Relaxed crystal structures

Nb4W3Mo2 (P-3m1), relaxed in r2SCAN:
{"group": "P-3m1", "cell": {"a": 4.538, "c": 8.402}, "sites": [["Nb", "2c", 0, 0, 0.3305], ["Nb", "2d", "1/3", "2/3", 0.1106], ["W", "1a", 0, 0, 0], ["W", "2d", "1/3", "2/3", 0.4515], ["Mo", "2d", "1/3", "2/3", 0.7732]]}

NbWB (Cmcm), relaxed in PBEsol:
{"group": "Cmcm", "cell": {"a": 3.243, "b": 14.866, "c": 3.163}, "sites": [["Nb", "4c", 0, 0.086, 0.25], ["W", "4c", 0, 0.2996, 0.25], ["B", "4c", 0, 0.4656, 0.25]]}
